Relaxed structures from a DFT study of the etch step (*Ge)(*GeH)(*Si)Si(OH) + H2O(g) → (*Ge)(*Si)Si(OH)2 + *GeH2 (H2O breaking the Si-Ge dimer bond) on Si0.5Ge0.5(100)-(2×1), with one H on each dimer atom

They can include metastable forms, forms that only their symmetry keeps from distorting, and reference structures, such as a clean host or a free molecule. Many lattices were held, and may come from another functional. Learned potentials proposed many of the starting structures, and made any amorphous part.

A slab (28 Ge, 26 H, 2 O and 28 Si atoms), relaxed in r2SCAN+rVV10 with the first 32 atoms held:
84
Lattice="11.0667 0 0 0 11.0667 0 0 0 25" pbc="T T F"
H 3.598 0.842 6.015
H 9.121 0.841 6.005
H 4.704 1.916 6.021
H 10.257 1.954 6.036
H 0.807 3.582 6.037
H 6.372 3.599 6.016
H 1.93 4.685 6.029
H 7.483 4.721 6.046
H 9.133 6.326 6.044
H 3.584 6.371 6
H 4.724 7.489 6.036
H 10.237 7.505 6.044
H 0.831 9.102 6.049
H 6.342 9.119 6.042
H 1.928 10.234 6.016
H 7.467 10.225 6.018
Ge 2.767 0 6.959
Ge 8.3 0 6.959
Si 0 2.767 6.959
Ge 5.533 2.767 6.959
Ge 2.767 5.533 6.959
Si 8.3 5.533 6.959
Si 0 8.3 6.959
Si 5.533 8.3 6.959
Si 1.383 1.383 8.343
Ge 6.917 1.383 8.343
Si 4.15 4.15 8.343
Ge 9.683 4.15 8.343
Si 1.383 6.917 8.343
Si 6.917 6.917 8.343
Ge 4.15 9.683 8.343
Ge 9.683 9.683 8.343
Si 2.72 2.809 9.673
Si 0.05 5.513 9.705
Ge 5.536 5.534 9.729
Ge 2.755 8.28 9.746
Si 8.256 8.299 9.69
Si 5.549 11.047 9.718
Ge 11.064 0.048 9.765
Ge 8.335 2.742 9.794
Ge 4.115 1.389 10.988
Ge 9.662 6.897 10.997
Si 1.361 4.124 11.134
Si 6.942 4.17 11.072
Si 1.399 9.706 11.063
Si 9.718 1.402 11.242
Ge 4.164 6.921 11.231
Ge 6.907 9.664 11.173
Ge 5.547 2.769 12.368
Si 8.284 5.538 12.386
Ge 11.054 8.326 12.368
Si 2.771 11.056 12.365
Si 0.037 2.769 12.594
Ge 2.72 5.491 12.613
Ge 8.341 11.056 12.641
Si 5.543 8.306 12.655
Si 1.459 1.286 13.825
Si 4.083 9.773 13.845
Ge 6.836 1.434 13.944
Ge 4.221 4.076 13.94
Ge 9.632 4.231 13.895
Si 6.995 6.845 13.87
Ge 1.278 6.979 13.935
Si 9.785 9.613 13.919
Si 4.999 0.448 15.118
Ge 3.262 2.172 15.149
Si 6.055 5.076 15.116
Ge 8.813 7.792 15.146
Ge 2.264 8.871 15.129
Si 0.512 10.595 15.077
Ge 7.769 3.312 15.189
Si 10.531 6.05 15.174
H 5.344 0.035 16.51
H 0.175 11.015 16.468
H 2.834 2.527 16.595
H 8.152 2.935 16.626
H 10.921 5.671 16.561
H 8.384 8.217 16.57
H 2.667 8.532 16.583
O 5.651 5.606 16.656
H 4.982 5.083 17.11
H 7.339 5.665 17.601
O 8.283 5.495 17.752
H 8.635 6.332 18.068

A slab (28 Ge, 26 H, 2 O and 28 Si atoms), relaxed in r2SCAN+rVV10 with the first 32 atoms held:
84
Lattice="11.0667 0 0 0 11.0667 0 0 0 25" pbc="T T F"
H 3.598 0.842 6.015
H 9.121 0.841 6.005
H 4.704 1.916 6.021
H 10.257 1.954 6.036
H 0.807 3.582 6.037
H 6.372 3.599 6.016
H 1.93 4.685 6.029
H 7.483 4.721 6.046
H 9.133 6.326 6.044
H 3.584 6.371 6
H 4.724 7.489 6.036
H 10.237 7.505 6.044
H 0.831 9.102 6.049
H 6.342 9.119 6.042
H 1.928 10.234 6.016
H 7.467 10.225 6.018
Ge 2.767 0 6.959
Ge 8.3 0 6.959
Si 0 2.767 6.959
Ge 5.533 2.767 6.959
Ge 2.767 5.533 6.959
Si 8.3 5.533 6.959
Si 0 8.3 6.959
Si 5.533 8.3 6.959
Si 1.383 1.383 8.343
Ge 6.917 1.383 8.343
Si 4.15 4.15 8.343
Ge 9.683 4.15 8.343
Si 1.383 6.917 8.343
Si 6.917 6.917 8.343
Ge 4.15 9.683 8.343
Ge 9.683 9.683 8.343
Si 2.723 2.808 9.674
Si 0.052 5.512 9.705
Ge 5.532 5.535 9.729
Ge 2.754 8.278 9.746
Si 8.257 8.299 9.689
Si 5.548 11.05 9.719
Ge 11.065 0.046 9.765
Ge 8.332 2.742 9.793
Ge 4.118 1.391 10.995
Ge 9.662 6.896 10.995
Si 1.366 4.125 11.134
Si 6.937 4.167 11.07
Si 1.397 9.701 11.064
Si 9.716 1.399 11.238
Ge 4.16 6.921 11.233
Ge 6.905 9.665 11.172
Ge 5.537 2.784 12.381
Si 8.276 5.541 12.376
Ge 11.052 8.322 12.372
Si 2.771 11.052 12.364
Si 0.038 2.764 12.583
Ge 2.725 5.486 12.622
Ge 8.343 11.052 12.643
Si 5.54 8.308 12.652
Si 1.449 1.278 13.821
Si 4.082 9.771 13.849
Ge 6.838 1.436 13.941
Ge 9.638 4.233 13.87
Si 6.989 6.848 13.86
Ge 1.287 6.983 13.94
Si 9.781 9.604 13.926
Ge 4.237 4.102 13.971
Si 4.998 0.454 15.113
Ge 3.259 2.177 15.127
Ge 8.798 7.785 15.147
Ge 2.266 8.874 15.141
Si 0.507 10.59 15.082
Ge 7.769 3.33 15.165
Si 6.071 5.113 15.164
Si 10.525 6.051 15.156
H 5.334 0.06 16.517
H 0.165 11.011 16.473
H 2.818 2.488 16.587
H 8.173 2.972 16.615
H 10.867 5.652 16.552
H 8.369 8.164 16.58
H 2.669 8.536 16.594
O 5.741 5.631 16.686
H 5.533 4.901 17.305
H 4.483 2.813 17.749
H 5.991 2.675 17.995
O 5.255 3.291 18.081

A slab (28 Ge, 26 H, 2 O and 28 Si atoms), relaxed in r2SCAN+rVV10 with the first 32 atoms held:
84
Lattice="11.0667 0 0 0 11.0667 0 0 0 25" pbc="T T F"
H 3.598 0.842 6.015
H 9.121 0.841 6.005
H 4.704 1.916 6.021
H 10.257 1.954 6.036
H 0.807 3.582 6.037
H 6.372 3.599 6.016
H 1.93 4.685 6.029
H 7.483 4.721 6.046
H 9.133 6.326 6.044
H 3.584 6.371 6
H 4.724 7.489 6.036
H 10.237 7.505 6.044
H 0.831 9.102 6.049
H 6.342 9.119 6.042
H 1.928 10.234 6.016
H 7.467 10.225 6.018
Ge 2.767 0 6.959
Ge 8.3 0 6.959
Si 0 2.767 6.959
Ge 5.533 2.767 6.959
Ge 2.767 5.533 6.959
Si 8.3 5.533 6.959
Si 0 8.3 6.959
Si 5.533 8.3 6.959
Si 1.383 1.383 8.343
Ge 6.917 1.383 8.343
Si 4.15 4.15 8.343
Ge 9.683 4.15 8.343
Si 1.383 6.917 8.343
Si 6.917 6.917 8.343
Ge 4.15 9.683 8.343
Ge 9.683 9.683 8.343
Si 2.723 2.808 9.673
Si 0.053 5.512 9.705
Ge 5.531 5.536 9.73
Ge 2.753 8.279 9.746
Si 8.257 8.3 9.689
Si 5.548 11.05 9.719
Ge 11.065 0.045 9.765
Ge 8.332 2.742 9.793
Ge 4.116 1.39 10.996
Ge 9.663 6.897 10.994
Si 1.366 4.124 11.134
Si 6.936 4.168 11.07
Si 1.397 9.702 11.065
Si 9.716 1.398 11.238
Ge 4.158 6.92 11.234
Ge 6.905 9.665 11.172
Ge 5.536 2.785 12.38
Si 8.276 5.543 12.374
Ge 11.053 8.323 12.373
Si 2.77 11.053 12.366
Si 0.039 2.763 12.582
Ge 2.724 5.485 12.624
Ge 8.343 11.051 12.643
Si 5.538 8.308 12.652
Si 1.451 1.279 13.824
Si 4.081 9.771 13.85
Ge 6.837 1.436 13.94
Ge 9.639 4.234 13.865
Si 6.99 6.849 13.859
Ge 1.286 6.982 13.941
Si 9.782 9.605 13.927
Ge 4.237 4.101 13.973
Si 4.998 0.454 15.113
Ge 3.259 2.177 15.131
Ge 8.798 7.785 15.146
Ge 2.266 8.873 15.143
Si 0.507 10.59 15.082
Ge 7.771 3.331 15.157
Si 6.073 5.113 15.162
Si 10.523 6.049 15.154
H 5.34 0.058 16.515
H 0.165 11.01 16.473
H 2.815 2.49 16.59
H 8.189 2.976 16.604
H 10.861 5.648 16.551
H 8.37 8.163 16.58
H 2.668 8.538 16.597
O 5.746 5.629 16.685
H 5.542 4.896 17.301
H 4.487 2.809 17.752
H 6.001 2.638 17.923
O 5.282 3.267 18.052

A slab (28 Ge, 26 H, 2 O and 28 Si atoms), relaxed in r2SCAN+rVV10 with the first 32 atoms held:
84
Lattice="11.0667 0 0 0 11.0667 0 0 0 25" pbc="T T F"
H 3.598 0.842 6.015
H 9.121 0.841 6.005
H 4.704 1.916 6.021
H 10.257 1.954 6.036
H 0.807 3.582 6.037
H 6.372 3.599 6.016
H 1.93 4.685 6.029
H 7.483 4.721 6.046
H 9.133 6.326 6.044
H 3.584 6.371 6
H 4.724 7.489 6.036
H 10.237 7.505 6.044
H 0.831 9.102 6.049
H 6.342 9.119 6.042
H 1.928 10.234 6.016
H 7.467 10.225 6.018
Ge 2.767 0 6.959
Ge 8.3 0 6.959
Si 0 2.767 6.959
Ge 5.533 2.767 6.959
Ge 2.767 5.533 6.959
Si 8.3 5.533 6.959
Si 0 8.3 6.959
Si 5.533 8.3 6.959
Si 1.383 1.383 8.343
Ge 6.917 1.383 8.343
Si 4.15 4.15 8.343
Ge 9.683 4.15 8.343
Si 1.383 6.917 8.343
Si 6.917 6.917 8.343
Ge 4.15 9.683 8.343
Ge 9.683 9.683 8.343
Si 2.726 2.808 9.674
Si 0.056 5.511 9.705
Ge 5.533 5.532 9.729
Ge 2.754 8.277 9.746
Si 8.256 8.302 9.688
Si 5.548 11.051 9.719
Ge 11.063 0.045 9.766
Ge 8.331 2.74 9.793
Ge 4.12 1.391 10.999
Ge 9.666 6.899 10.987
Si 1.37 4.123 11.135
Si 6.933 4.161 11.073
Si 1.398 9.703 11.063
Si 9.713 1.397 11.239
Ge 4.16 6.918 11.231
Ge 6.906 9.669 11.172
Ge 5.542 2.775 12.398
Si 8.286 5.535 12.361
Ge 11.053 8.323 12.371
Si 2.77 11.052 12.363
Si 0.041 2.76 12.577
Ge 2.73 5.483 12.627
Si 5.534 8.314 12.646
Ge 8.335 11.059 12.653
Si 1.455 1.282 13.819
Si 6.99 6.842 13.832
Si 4.088 9.784 13.85
Ge 9.636 4.223 13.856
Ge 1.29 6.985 13.939
Si 9.783 9.61 13.925
Ge 6.836 1.435 13.976
Ge 4.22 4.079 13.986
Si 4.992 0.452 15.147
Si 6.077 5.088 15.118
Si 10.529 6.036 15.141
Ge 8.804 7.772 15.124
Ge 2.269 8.879 15.134
Si 0.51 10.596 15.08
Ge 3.246 2.166 15.162
Ge 7.792 3.327 15.184
H 5.321 0.009 16.531
H 10.858 5.644 16.543
H 0.175 11.016 16.473
H 2.758 2.495 16.594
H 8.227 3.02 16.625
H 8.36 8.132 16.565
H 2.668 8.539 16.59
O 5.641 5.558 16.669
H 6.173 6.262 17.057
O 5.519 2.875 17.613
H 5.448 3.842 17.571
H 4.674 2.579 17.963

A slab (28 Ge, 26 H, 2 O and 28 Si atoms), relaxed in r2SCAN+rVV10 with the first 32 atoms held:
84
Lattice="11.0667 0 0 0 11.0667 0 0 0 25" pbc="T T F"
H 3.598 0.842 6.015
H 9.121 0.841 6.005
H 4.704 1.916 6.021
H 10.257 1.954 6.036
H 0.807 3.582 6.037
H 6.372 3.599 6.016
H 1.93 4.685 6.029
H 7.483 4.721 6.046
H 9.133 6.326 6.044
H 3.584 6.371 6
H 4.724 7.489 6.036
H 10.237 7.505 6.044
H 0.831 9.102 6.049
H 6.342 9.119 6.042
H 1.928 10.234 6.016
H 7.467 10.225 6.018
Ge 2.767 0 6.959
Ge 8.3 0 6.959
Si 0 2.767 6.959
Ge 5.533 2.767 6.959
Ge 2.767 5.533 6.959
Si 8.3 5.533 6.959
Si 0 8.3 6.959
Si 5.533 8.3 6.959
Si 1.383 1.383 8.343
Ge 6.917 1.383 8.343
Si 4.15 4.15 8.343
Ge 9.683 4.15 8.343
Si 1.383 6.917 8.343
Si 6.917 6.917 8.343
Ge 4.15 9.683 8.343
Ge 9.683 9.683 8.343
Si 2.724 2.808 9.674
Si 0.053 5.512 9.705
Ge 5.532 5.534 9.729
Ge 2.754 8.278 9.746
Si 8.256 8.301 9.689
Si 5.547 11.051 9.72
Ge 11.064 0.046 9.764
Ge 8.332 2.742 9.792
Ge 4.118 1.391 10.998
Ge 9.662 6.896 10.992
Si 1.367 4.124 11.135
Si 6.934 4.165 11.071
Si 1.399 9.704 11.062
Si 9.716 1.4 11.237
Ge 4.159 6.919 11.233
Ge 6.904 9.664 11.172
Ge 5.537 2.783 12.387
Si 8.274 5.541 12.371
Ge 11.055 8.323 12.367
Si 2.77 11.054 12.366
Si 0.043 2.76 12.583
Ge 2.729 5.481 12.625
Ge 8.338 11.057 12.64
Si 5.538 8.306 12.652
Si 1.461 1.285 13.828
Si 4.083 9.775 13.847
Ge 6.832 1.429 13.949
Ge 9.632 4.225 13.86
Si 6.972 6.828 13.858
Ge 1.292 6.985 13.937
Si 9.788 9.616 13.915
Ge 4.222 4.082 13.98
Si 4.992 0.45 15.127
Si 10.522 6.047 15.135
Ge 8.797 7.785 15.108
Ge 2.268 8.877 15.141
Si 0.51 10.595 15.08
Ge 3.254 2.174 15.164
Ge 7.77 3.326 15.163
Si 6.043 5.083 15.171
H 5.343 0.031 16.515
H 10.841 5.661 16.545
H 0.163 11.013 16.471
H 2.818 2.5 16.61
H 8.204 2.973 16.606
H 8.39 8.172 16.557
H 2.666 8.536 16.594
O 5.61 5.494 16.698
H 6.368 5.613 17.308
H 8.484 6.454 17.808
H 8.525 4.927 17.921
O 7.97 5.694 18.106
